Relaxed point defects in WO3 (P-1)

Each is one defect in a periodic cell, named by the atoms that it adds and removes. Nearby atoms may have rearranged, and its site needn't be the most stable one. Unless it was free, the lattice is the bulk crystal's, which may come from another functional.

One interstitial Fe atom (FeO48W16, charge +4, atomic moments summing to 3.8 μB), loosely relaxed in r2SCAN:
65
Lattice="7.2555 -7.5415 -0.0012 -7.4664 -7.5079 0.0279 7.2525 -0.1609 -7.7466" pbc="T T T"
O 5.519 -7.633 -7.696
O 1.406 -7.509 -7.707
O 8.754 -7.511 -7.715
Fe 5.055 -5.916 -7.67
O 4.988 -11.315 -7.627
W 12.757 -7.828 -6.064
O 10.898 -7.395 -6.079
O 3.545 -7.303 -6.106
W 9.007 -3.742 -6.063
O 5.584 -13.396 -5.959
W 8.901 -11.262 -6.049
O 7.058 -11.14 -6.007
O 1.926 -9.505 -5.965
O 9.262 -9.513 -5.988
O 5.66 -5.796 -5.977
O 7.164 -3.614 -6.017
W 5.345 -7.929 -5.691
O 8.748 -5.755 -5.659
O 5.078 -2.065 -5.677
O 3.423 -11.78 -5.562
W 5.227 -11.677 -5.607
O 4.961 -9.633 -5.589
O -0.184 -7.977 -5.597
O 7.151 -7.994 -5.584
W 1.709 -7.485 -5.571
W 9.091 -7.501 -5.588
O 1.38 -5.738 -5.643
O 3.519 -4.205 -5.55
W 5.318 -3.907 -5.476
O 1.386 -11.192 -3.887
O 1.959 -7.708 -3.852
O 9.281 -7.727 -3.863
O -2.228 -7.5 -3.939
O 5.087 -7.48 -3.883
O 1.496 -3.66 -3.907
O 5.505 -11.652 -3.809
O 5.606 -4.075 -3.773
W -1.915 -7.664 -2.234
O -0.14 -7.297 -2.201
O 7.193 -7.297 -2.195
W 1.702 -3.64 -2.165
W 1.578 -11.169 -2.145
O 3.495 -11.086 -2.148
O 5.655 -9.472 -2.067
W 5.406 -7.43 -2.055
O 2.032 -5.673 -2.054
O 3.604 -3.526 -2.124
O 1.898 -13.205 -2.039
O -1.684 -9.477 -2.038
W 5.349 -11.197 -1.942
O 1.457 -1.893 -1.857
O 1.36 -9.423 -1.838
O -0.232 -11.644 -1.66
O -3.789 -7.893 -1.69
O 3.566 -7.922 -1.685
W -5.562 -7.406 -1.692
W 1.782 -7.406 -1.7
O -2.318 -5.765 -1.713
O 5.06 -5.697 -1.727
O -0.115 -4.143 -1.727
W -2.059 -11.287 -1.617
O 5.68 -7.779 -0.077
O 1.874 -11.392 -0.026
O -2.174 -3.94 -0.014
O 1.951 -3.863 -0.04

One interstitial Fe atom (FeO48W16, atomic moments summing to 3.9 μB), loosely relaxed in r2SCAN:
65
Lattice="7.2555 -7.5415 -0.0012 -7.4664 -7.5079 0.0279 7.2525 -0.1609 -7.7466" pbc="T T T"
O 8.743 -7.667 -7.651
O 1.362 -7.578 -7.656
O 5.02 -3.727 -7.686
O 7.224 -3.615 -6.171
W 8.931 -11.418 -6.061
O 7.113 -11.138 -6.121
W 12.718 -7.686 -6.057
O 3.502 -7.41 -6.058
O 10.853 -7.415 -6.066
W 9.117 -3.806 -6.068
O 5.511 -13.315 -6.007
W 5.335 -7.769 -6.046
O 5.64 -5.816 -6.017
O 1.904 -9.492 -5.855
O 1.419 -5.721 -5.756
O 9.379 -9.561 -5.659
O 8.773 -5.733 -5.741
O 5.058 -9.57 -5.614
W 9.011 -7.54 -5.552
W 5.488 -4.036 -5.601
O 3.425 -11.685 -5.498
W 5.289 -11.478 -5.547
O -0.193 -7.884 -5.502
O 7.194 -7.935 -5.532
W 1.67 -7.59 -5.534
O 3.551 -4.177 -5.467
O 5.094 -2.007 -5.467
Fe 3.579 -2.482 -4.252
O 1.298 -11.247 -3.92
O -2.264 -7.36 -3.882
O 5.121 -7.449 -3.922
O 5.806 -4.149 -3.874
O 1.398 -3.776 -3.874
O 5.592 -11.623 -3.834
O 1.942 -7.598 -3.802
O 9.333 -7.631 -3.81
O 3.634 -3.448 -2.497
O 3.469 -11.101 -2.256
W 1.592 -11.211 -2.187
O -1.777 -9.447 -2.19
W 5.389 -7.673 -2.201
W -1.959 -7.618 -2.168
O 7.217 -7.325 -2.163
O 5.571 -9.495 -2.149
O -0.128 -7.266 -2.139
W 1.636 -3.724 -2.118
O 1.825 -13.156 -1.949
O 1.421 -9.394 -1.9
O 1.991 -5.634 -1.913
O 1.538 -1.889 -1.887
O 5.131 -5.696 -1.756
W -2.065 -11.409 -1.681
O 3.554 -7.806 -1.659
W 1.722 -7.468 -1.654
O -2.212 -5.681 -1.681
W -2.024 -3.863 -1.66
O -0.22 -11.512 -1.607
O -3.81 -7.782 -1.644
W -5.647 -7.426 -1.649
O -0.108 -4.017 -1.614
O 2.14 -3.766 -0.064
O 1.977 -11.262 -0.037
O -2.362 -11.116 0.022
O -1.679 -7.776 -0.025
O 5.675 -7.792 -0.028

One interstitial Fe atom (FeO48W16, charge +1, atomic moments summing to 2.9 μB), loosely relaxed in r2SCAN:
65
Lattice="7.2555 -7.5415 -0.0012 -7.4664 -7.5079 0.0279 7.2525 -0.1609 -7.7466" pbc="T T T"
O 8.794 -7.572 -7.667
O 1.424 -7.495 -7.667
O 5.065 -3.743 -7.699
W 8.918 -11.378 -6.06
O 7.095 -11.135 -6.088
W 9.109 -3.767 -6.066
O 7.213 -3.582 -6.145
O 5.513 -13.34 -5.999
W 5.31 -7.837 -6.041
W 12.688 -7.749 -6.048
O 3.51 -7.385 -6.017
O 10.847 -7.392 -6.019
O 5.665 -5.834 -6.018
O 1.914 -9.475 -5.899
O 9.377 -9.548 -5.7
O 1.403 -5.699 -5.708
O 8.734 -5.71 -5.699
W 5.277 -11.548 -5.551
O 5.029 -9.595 -5.615
O 7.19 -7.96 -5.585
O -0.188 -7.902 -5.55
W 5.485 -4.091 -5.618
O 3.41 -11.704 -5.53
W 1.65 -7.547 -5.532
W 8.989 -7.506 -5.548
O 3.555 -4.178 -5.523
O 5.064 -2.01 -5.443
Fe 3.544 -2.527 -4.257
O 1.322 -11.176 -3.912
O 5.173 -7.474 -3.914
O -2.209 -7.379 -3.865
O 5.761 -4.175 -3.871
O 1.443 -3.701 -3.862
O 5.541 -11.664 -3.823
O 1.901 -7.611 -3.795
O 9.274 -7.639 -3.8
O 3.641 -3.412 -2.454
W 1.578 -11.12 -2.173
O 3.463 -11.027 -2.216
O -1.705 -9.468 -2.193
O 5.638 -9.518 -2.17
W -1.904 -7.687 -2.159
W 5.44 -7.732 -2.198
O 7.228 -7.29 -2.121
O -0.119 -7.215 -2.104
W 1.629 -3.64 -2.092
O 1.894 -13.126 -1.982
O 1.357 -9.366 -1.874
O 2.061 -5.61 -1.949
O 1.496 -1.867 -1.839
O 3.554 -7.868 -1.701
O -3.806 -7.833 -1.69
W 1.78 -7.377 -1.667
W -5.589 -7.34 -1.661
O -2.259 -5.692 -1.657
O 5.093 -5.735 -1.739
O -0.11 -4.064 -1.658
W 5.395 -3.972 -1.724
W -2.04 -3.923 -1.671
O -0.215 -11.579 -1.647
O 2.103 -3.782 -0.071
O 1.925 -11.27 -0.045
O -2.332 -11.147 0.005
O -1.721 -7.807 -0.032
O 5.624 -7.837 -0.024

One interstitial Fe atom (FeO48W16, charge +3, atomic moments summing to 4.8 μB), loosely relaxed in r2SCAN:
65
Lattice="7.2555 -7.5415 -0.0012 -7.4664 -7.5079 0.0279 7.2525 -0.1609 -7.7466" pbc="T T T"
O 4.976 -11.317 -7.703
O 1.351 -7.416 -7.667
O 8.727 -7.333 -7.675
O 5.12 -3.741 -7.695
O 7.082 -11.162 -6.071
W 5.287 -7.934 -6.056
W 12.622 -7.805 -6.057
O 10.854 -7.476 -6.103
O 3.495 -7.403 -6.062
O 5.617 -5.872 -6.066
W 9.097 -3.736 -6.104
O 5.583 -13.408 -5.983
W 8.903 -11.234 -6.044
O 1.956 -9.492 -6.019
O 9.215 -9.483 -6.045
O 7.223 -3.54 -6.001
W 5.31 -4.174 -5.697
W 5.262 -11.651 -5.553
O 5.024 -9.639 -5.59
O 1.37 -5.736 -5.571
O 8.783 -5.691 -5.553
O 3.421 -11.728 -5.49
O 7.149 -7.915 -5.539
W 1.674 -7.483 -5.503
W 8.936 -7.478 -5.532
O 3.519 -4.198 -5.542
O 5.235 -2.038 -5.432
O -0.165 -8.147 -5.29
Fe -0.569 -9.8 -4.163
O 5.095 -7.485 -3.921
O -2.288 -7.324 -3.87
O 5.774 -4.109 -3.926
O 1.498 -3.545 -3.938
O 5.56 -11.71 -3.83
O 1.129 -10.82 -3.811
O 1.989 -7.722 -3.796
O 9.277 -7.731 -3.835
O -1.561 -9.486 -2.469
O 3.495 -11.104 -2.25
O 3.664 -3.477 -2.264
O 5.569 -9.527 -2.184
W 5.37 -7.73 -2.213
W -2.003 -7.606 -2.173
O -0.123 -7.311 -2.161
O 7.212 -7.35 -2.164
W 1.841 -3.564 -2.21
O 1.854 -13.146 -2.091
W 1.698 -11.077 -2.052
O 2.004 -5.584 -2.107
O 1.548 -1.852 -1.783
W -1.989 -11.484 -1.66
O -3.793 -7.834 -1.662
W -5.67 -7.33 -1.659
W 1.731 -7.299 -1.655
O -2.171 -5.713 -1.652
O 5.169 -5.727 -1.734
O -0.06 -4.024 -1.689
W -1.847 -3.911 -1.684
O -0.165 -11.56 -1.605
O 1.478 -9.36 -1.632
O 3.558 -7.771 -1.628
O 2.036 -3.894 -0.06
O 1.943 -11.418 -0.019
O -1.712 -7.931 -0.038
O 5.689 -7.882 -0.004
